Relaxed structures: Fd-3m C(100) on Fm-3m BaSe(100)

13 cells of C(100) on 4 of BaSe(100), with [05-1] along [011]; the film is strained by +3.0% and +3.0% in the plane and −0.7% along its normal. The learned potential PET-MAD placed the film on the substrate, for up to three pairs of terminations. DFT then relaxed up to 6 Å on each side of the interface, with the rest of the substrate held and the rest of the film rigid, and the same atoms of each slab alone.

The interface (Ba24C208H26Se24), relaxed in r2SCAN+rVV10:
282
Lattice="9.3468 0 0 0 9.3468 0 0 0 48" pbc="T T F"
Se 0.002 0.005 7.253
Se 4.675 0.005 7.253
Ba 2.339 2.341 7.276
Ba 7.012 2.341 7.276
Se 0.002 4.679 7.253
Se 4.675 4.679 7.253
Ba 2.339 7.014 7.276
Ba 7.012 7.014 7.276
Ba 0.003 0.005 10.506
Ba 4.677 0.005 10.506
Se 2.338 2.343 10.511
Se 7.012 2.343 10.511
Ba 0.003 4.679 10.506
Ba 4.677 4.679 10.506
Se 2.338 7.017 10.511
Se 7.012 7.017 10.511
Se 0 0 13.826
Se 4.673 0 13.826
Ba 2.337 2.337 13.826
Ba 7.01 2.337 13.826
Se 0 4.673 13.826
Se 4.673 4.673 13.826
Ba 2.337 7.01 13.826
Ba 7.01 7.01 13.826
Ba 0 0 17.131
Ba 4.673 0 17.131
Se 2.337 2.337 17.131
Se 7.01 2.337 17.131
Ba 0 4.673 17.131
Ba 4.673 4.673 17.131
Se 2.337 7.01 17.131
Se 7.01 7.01 17.131
Ba 2.355 2.312 20.349
Ba 7.027 2.308 20.43
Ba 7.031 6.949 20.437
Se 4.65 9.324 20.422
Se 0.043 4.601 20.493
Se 4.658 4.616 20.455
Ba 2.336 6.953 20.493
Se 0.049 9.336 20.462
Se 6.996 2.262 23.577
Se 7.061 6.942 23.649
Se 2.362 6.918 23.721
Ba 4.787 9.163 23.687
Ba 9.266 9.242 23.791
Ba 4.749 4.599 23.854
Ba 9.262 4.652 23.927
Se 2.449 2.153 24.606
C 2.877 2.538 26.439
C 1.046 4.423 26.65
C 7.479 0.106 26.676
C 4.658 0.543 26.665
C 8.258 1.274 26.677
C 6.797 3.692 26.679
C 7.578 4.866 26.658
C 4.588 5.122 26.687
C 1.823 5.613 26.682
C 5.383 6.309 26.669
C 0.32 7.994 26.683
C 3.881 8.7 26.678
C 1.1 9.162 26.704
C 6.073 0.325 27.325
C 3.863 1.736 27.268
C 7.527 2.484 27.328
C 1.854 3.254 27.284
C 8.982 4.643 27.333
C 6.745 5.987 27.336
C 1.059 6.797 27.342
C 4.648 7.512 27.338
C 8.304 8.325 27.347
C 2.491 8.939 27.348
C 0.272 0.95 27.355
C 5.436 4.018 27.363
C 3.22 5.38 27.361
C 1.04 2.119 28.173
C 4.67 2.855 28.176
C 7.524 7.157 28.154
C 3.127 0.719 28.274
C 6.71 1.47 28.262
C 8.346 3.5 28.261
C 2.576 4.257 28.281
C 0.254 5.777 28.258
C 3.852 6.499 28.285
C 1.853 7.817 28.288
C 5.455 8.535 28.255
C 6.1 5.002 28.384
C 8.957 9.312 28.39
C 2.107 1.418 29.134
C 5.7 2.148 29.135
C 0.007 2.819 29.135
C 3.6 3.555 29.137
C 1.421 5.004 29.145
C 8.58 6.454 29.131
C 6.475 7.861 29.132
C 4.288 9.313 29.143
C 7.862 0.701 29.185
C 7.197 4.271 29.184
C 4.998 5.732 29.187
C 2.854 7.16 29.195
C 0.709 8.582 29.192
C 1.415 0.327 30.047
C 4.999 1.051 30.028
C 8.605 1.767 30.045
C 2.854 2.484 30.028
C 6.452 3.203 30.042
C 0.71 3.918 30.026
C 4.295 4.641 30.046
C 7.891 5.362 30.044
C 5.734 6.8 30.043
C 9.32 7.514 30.045
C 3.577 8.242 30.049
C 7.165 8.955 30.043
C 2.13 6.075 30.051
C 6.09 0.327 30.925
C 0.338 1.046 30.925
C 3.933 1.765 30.925
C 7.528 2.484 30.925
C 1.776 3.203 30.925
C 5.371 3.922 30.925
C 8.966 4.641 30.925
C 3.214 5.36 30.925
C 6.809 6.079 30.925
C 1.057 6.798 30.925
C 4.652 7.517 30.925
C 8.247 8.236 30.925
C 2.495 8.955 30.925
C 3.214 0.687 31.808
C 6.809 1.406 31.808
C 1.057 2.125 31.808
C 4.652 2.844 31.808
C 8.247 3.563 31.808
C 2.495 4.282 31.808
C 6.09 5.001 31.808
C 0.338 5.72 31.808
C 3.933 6.439 31.808
C 7.528 7.158 31.808
C 1.776 7.877 31.808
C 5.371 8.596 31.808
C 8.966 9.315 31.808
C 7.887 0.687 32.692
C 2.135 1.406 32.692
C 5.73 2.125 32.692
C 9.325 2.844 32.692
C 3.573 3.563 32.692
C 7.168 4.282 32.692
C 1.416 5.001 32.692
C 5.011 5.72 32.692
C 8.606 6.439 32.692
C 2.854 7.158 32.692
C 6.449 7.877 32.692
C 0.697 8.596 32.692
C 4.292 9.315 32.692
C 1.416 0.327 33.576
C 5.011 1.046 33.576
C 8.606 1.765 33.576
C 2.854 2.484 33.576
C 6.449 3.203 33.576
C 0.697 3.922 33.576
C 4.292 4.641 33.576
C 7.887 5.36 33.576
C 2.135 6.079 33.576
C 5.73 6.798 33.576
C 9.325 7.517 33.576
C 3.573 8.236 33.576
C 7.168 8.955 33.576
C 6.09 0.327 34.459
C 0.338 1.046 34.459
C 3.933 1.765 34.459
C 7.528 2.484 34.459
C 1.776 3.203 34.459
C 5.371 3.922 34.459
C 8.966 4.641 34.459
C 3.214 5.36 34.459
C 6.809 6.079 34.459
C 1.057 6.798 34.459
C 4.652 7.517 34.459
C 8.247 8.236 34.459
C 2.495 8.955 34.459
C 3.214 0.687 35.343
C 6.809 1.406 35.343
C 1.057 2.125 35.343
C 4.652 2.844 35.343
C 8.247 3.563 35.343
C 2.495 4.282 35.343
C 6.09 5.001 35.343
C 0.338 5.72 35.343
C 3.933 6.439 35.343
C 7.528 7.158 35.343
C 1.776 7.877 35.343
C 5.371 8.596 35.343
C 8.966 9.315 35.343
C 7.886 0.687 36.223
C 2.134 1.406 36.223
C 5.729 2.125 36.223
C 9.324 2.844 36.223
C 3.572 3.563 36.223
C 7.167 4.282 36.223
C 1.415 5.001 36.223
C 5.01 5.72 36.223
C 8.605 6.439 36.223
C 2.853 7.158 36.223
C 6.448 7.877 36.223
C 0.696 8.596 36.223
C 4.291 9.315 36.223
C 1.416 0.328 37.105
C 5.011 1.047 37.105
C 8.606 1.766 37.105
C 2.854 2.485 37.105
C 6.449 3.204 37.105
C 0.697 3.923 37.105
C 4.292 4.642 37.105
C 7.887 5.361 37.105
C 2.135 6.08 37.105
C 5.73 6.799 37.105
C 9.325 7.518 37.105
C 3.573 8.237 37.105
C 7.168 8.956 37.105
C 6.089 0.326 37.983
C 0.337 1.045 37.983
C 3.932 1.764 37.983
C 7.527 2.483 37.983
C 1.775 3.202 37.983
C 5.37 3.921 37.983
C 8.965 4.64 37.983
C 3.213 5.359 37.983
C 6.808 6.078 37.983
C 1.056 6.797 37.983
C 4.651 7.516 37.983
C 8.246 8.235 37.983
C 2.494 8.954 37.983
C 3.212 0.681 38.877
C 6.807 1.4 38.877
C 1.055 2.119 38.877
C 4.65 2.838 38.877
C 8.245 3.557 38.877
C 2.493 4.276 38.877
C 6.088 4.995 38.877
C 0.336 5.714 38.877
C 3.931 6.433 38.877
C 7.526 7.152 38.877
C 1.774 7.87 38.877
C 5.369 8.589 38.877
C 8.964 9.309 38.877
C 4.375 0.088 39.707
C 7.97 0.807 39.707
C 2.218 1.526 39.707
C 5.813 2.245 39.707
C 0.061 2.965 39.707
C 3.656 3.684 39.707
C 7.251 4.402 39.707
C 1.499 5.121 39.707
C 5.094 5.84 39.707
C 8.689 6.559 39.707
C 2.937 7.278 39.707
C 6.532 7.997 39.707
C 0.78 8.716 39.707
H 1.338 0.206 39.975
H 4.933 0.925 39.975
H 8.528 1.644 39.975
H 2.776 2.363 39.975
H 6.371 3.082 39.975
H 0.619 3.801 39.975
H 4.214 4.52 39.975
H 7.809 5.239 39.975
H 2.057 5.958 39.975
H 5.652 6.677 39.975
H 9.247 7.396 39.975
H 3.495 8.115 39.975
H 7.09 8.834 39.975
H 7.735 0.446 40.707
H 1.983 1.165 40.707
H 5.578 1.884 40.707
H 9.173 2.603 40.707
H 3.421 3.322 40.707
H 7.016 4.041 40.707
H 1.264 4.76 40.707
H 4.859 5.479 40.707
H 8.454 6.198 40.707
H 2.702 6.917 40.707
H 6.297 7.636 40.707
H 0.545 8.354 40.707
H 4.14 9.073 40.707

The strained slab of Fd-3m C(100) alone (C208H26), relaxed in r2SCAN+rVV10:
234
Lattice="9.3468 0 0 0 9.3468 0 0 0 28" pbc="T T F"
C 2.743 2.3 6.911
C 7.491 0.08 7.073
C 4.663 0.498 7.071
C 8.267 1.228 7.076
C 6.818 3.661 7.072
C 1.069 4.393 7.056
C 7.592 4.809 7.069
C 4.624 5.115 7.082
C 1.827 5.562 7.066
C 5.394 6.266 7.078
C 0.335 7.959 7.074
C 3.902 8.676 7.067
C 1.105 9.108 7.087
C 6.083 0.293 7.716
C 0.282 0.895 7.737
C 3.867 1.709 7.676
C 7.543 2.446 7.717
C 1.893 3.222 7.688
C 5.454 3.981 7.735
C 9 4.6 7.71
C 3.23 5.343 7.733
C 6.765 5.946 7.726
C 1.069 6.753 7.728
C 4.665 7.481 7.726
C 8.314 8.285 7.728
C 2.496 8.889 7.732
C 7.541 7.115 8.54
C 1.053 2.051 8.573
C 4.676 2.822 8.565
C 8.365 3.457 8.648
C 0.265 5.738 8.649
C 5.469 8.499 8.646
C 3.13 0.655 8.677
C 6.722 1.434 8.651
C 2.6 4.225 8.678
C 3.867 6.461 8.673
C 1.865 7.768 8.677
C 6.112 4.962 8.775
C 8.965 9.267 8.779
C 2.117 1.372 9.527
C 5.711 2.114 9.522
C 0.027 2.783 9.525
C 3.616 3.517 9.532
C 1.438 4.97 9.536
C 8.591 6.414 9.523
C 6.489 7.819 9.519
C 4.303 9.269 9.536
C 7.871 0.659 9.578
C 7.208 4.226 9.575
C 5.014 5.695 9.579
C 2.868 7.115 9.586
C 0.722 8.54 9.58
C 1.426 0.283 10.439
C 5.012 1.014 10.417
C 8.62 1.724 10.433
C 2.867 2.443 10.419
C 6.463 3.162 10.434
C 0.728 3.881 10.418
C 4.311 4.603 10.438
C 7.902 5.319 10.432
C 2.144 6.036 10.442
C 5.748 6.761 10.434
C 9.335 7.474 10.434
C 3.589 8.199 10.44
C 7.178 8.912 10.433
C 6.103 0.287 11.316
C 0.351 1.006 11.316
C 3.946 1.725 11.316
C 7.541 2.444 11.316
C 1.789 3.163 11.316
C 5.384 3.882 11.316
C 8.979 4.601 11.316
C 3.227 5.32 11.316
C 6.822 6.039 11.316
C 1.07 6.758 11.316
C 4.665 7.477 11.316
C 8.26 8.196 11.316
C 2.508 8.915 11.316
C 3.227 0.646 12.2
C 6.822 1.365 12.2
C 1.07 2.084 12.2
C 4.665 2.803 12.2
C 8.26 3.522 12.2
C 2.508 4.242 12.2
C 6.103 4.96 12.2
C 0.351 5.679 12.2
C 3.946 6.398 12.2
C 7.541 7.117 12.2
C 1.789 7.836 12.2
C 5.384 8.555 12.2
C 8.979 9.274 12.2
C 7.901 0.646 13.083
C 2.149 1.365 13.083
C 5.744 2.084 13.083
C 9.339 2.803 13.083
C 3.587 3.522 13.083
C 7.182 4.242 13.083
C 1.43 4.96 13.083
C 5.025 5.679 13.083
C 8.62 6.398 13.083
C 2.868 7.117 13.083
C 6.463 7.836 13.083
C 0.711 8.555 13.083
C 4.306 9.274 13.083
C 1.43 0.287 13.967
C 5.025 1.006 13.967
C 8.62 1.725 13.967
C 2.868 2.444 13.967
C 6.463 3.163 13.967
C 0.711 3.882 13.967
C 4.306 4.601 13.967
C 7.901 5.32 13.967
C 2.149 6.039 13.967
C 5.744 6.758 13.967
C 9.339 7.477 13.967
C 3.587 8.196 13.967
C 7.182 8.915 13.967
C 6.103 0.287 14.851
C 0.351 1.006 14.851
C 3.946 1.725 14.851
C 7.541 2.444 14.851
C 1.789 3.163 14.851
C 5.384 3.882 14.851
C 8.979 4.601 14.851
C 3.227 5.32 14.851
C 6.822 6.039 14.851
C 1.07 6.758 14.851
C 4.665 7.477 14.851
C 8.26 8.196 14.851
C 2.508 8.915 14.851
C 3.227 0.646 15.735
C 6.822 1.365 15.735
C 1.07 2.084 15.735
C 4.665 2.803 15.735
C 8.26 3.522 15.735
C 2.508 4.242 15.735
C 6.103 4.96 15.735
C 0.351 5.679 15.735
C 3.946 6.398 15.735
C 7.541 7.117 15.735
C 1.789 7.836 15.735
C 5.384 8.555 15.735
C 8.979 9.274 15.735
C 7.9 0.647 16.614
C 2.148 1.366 16.614
C 5.743 2.085 16.614
C 9.338 2.804 16.614
C 3.586 3.523 16.614
C 7.181 4.242 16.614
C 1.429 4.961 16.614
C 5.024 5.68 16.614
C 8.619 6.399 16.614
C 2.867 7.118 16.614
C 6.462 7.837 16.614
C 0.71 8.556 16.614
C 4.305 9.275 16.614
C 1.429 0.288 17.496
C 5.024 1.007 17.496
C 8.619 1.726 17.496
C 2.868 2.445 17.496
C 6.462 3.164 17.496
C 0.711 3.883 17.496
C 4.306 4.602 17.496
C 7.9 5.321 17.496
C 2.148 6.04 17.496
C 5.744 6.759 17.496
C 9.338 7.478 17.496
C 3.587 8.197 17.496
C 7.181 8.916 17.496
C 6.103 0.285 18.374
C 0.351 1.004 18.374
C 3.946 1.724 18.374
C 7.54 2.443 18.374
C 1.789 3.162 18.374
C 5.384 3.881 18.374
C 8.979 4.599 18.374
C 3.227 5.318 18.374
C 6.822 6.037 18.374
C 1.07 6.756 18.374
C 4.665 7.475 18.374
C 8.259 8.194 18.374
C 2.508 8.913 18.374
C 3.225 0.64 19.268
C 6.821 1.359 19.268
C 1.069 2.078 19.268
C 4.663 2.797 19.268
C 8.258 3.516 19.268
C 2.507 4.235 19.268
C 6.101 4.954 19.268
C 0.35 5.673 19.268
C 3.945 6.392 19.268
C 7.539 7.111 19.268
C 1.788 7.83 19.268
C 5.382 8.549 19.268
C 8.977 9.268 19.268
C 4.389 0.048 20.098
C 7.984 0.767 20.098
C 2.232 1.486 20.098
C 5.827 2.205 20.098
C 0.075 2.924 20.098
C 3.67 3.643 20.098
C 7.265 4.362 20.098
C 1.513 5.081 20.098
C 5.108 5.8 20.098
C 8.703 6.519 20.098
C 2.951 7.238 20.098
C 6.546 7.957 20.098
C 0.794 8.676 20.098
H 1.352 0.166 20.367
H 4.947 0.885 20.367
H 8.541 1.604 20.367
H 2.789 2.323 20.367
H 6.385 3.042 20.367
H 0.633 3.761 20.367
H 4.228 4.48 20.367
H 7.822 5.199 20.367
H 2.071 5.918 20.367
H 5.665 6.637 20.367
H 9.26 7.356 20.367
H 3.509 8.075 20.367
H 7.104 8.794 20.367
H 7.748 0.406 21.098
H 1.996 1.125 21.098
H 5.591 1.843 21.098
H 9.186 2.562 21.098
H 3.434 3.281 21.098
H 7.029 4 21.098
H 1.277 4.719 21.098
H 4.872 5.438 21.098
H 8.467 6.157 21.098
H 2.715 6.876 21.098
H 6.31 7.595 21.098
H 0.558 8.314 21.098
H 4.153 9.033 21.098
